Relaxed structures from a DFT study of gaseous tBuOH; name: tert-butanol

They can include metastable forms and fragments. An ion may have rearranged or come apart. Learned potentials proposed many of the starting structures.

The neutral form of the molecule with SMILES CC(C)(C)O (4 C, 10 H and 1 O atoms, singlet), relaxed in ωB97X-D3(BJ):
15
pbc="F F F"
C -0.418 1.464 -0.011
C -0.15 -0.028 -0.188
C -0.563 -0.807 1.065
C 1.322 -0.281 -0.525
O -0.974 -0.428 -1.296
H 0.173 1.871 0.824
H -1.485 1.637 0.195
H -0.152 2.009 -0.93
H -1.629 -0.643 1.281
H -0.401 -1.889 0.923
H 0.026 -0.491 1.941
H 1.506 -1.357 -0.686
H 1.6 0.258 -1.444
H 1.98 0.054 0.292
H -0.836 -1.371 -1.443

The cation of the molecule with SMILES CC(C)(C)O (4 C, 10 H and 1 O atoms, charge +1, doublet), relaxed in ωB97X-D3(BJ):
15
pbc="F F F"
C -0.403 1.494 -0.038
C -0.302 -0.01 -0.171
C -0.565 -0.865 1.049
C 1.443 -0.271 -0.544
O -0.846 -0.435 -1.324
H 0.226 1.862 0.784
H -1.457 1.721 0.196
H -0.142 2.004 -0.975
H -1.626 -0.729 1.323
H -0.383 -1.934 0.86
H 0.052 -0.541 1.898
H 1.548 -1.354 -0.669
H 1.624 0.312 -1.452
H 1.899 0.132 0.369
H -1.067 -1.386 -1.305
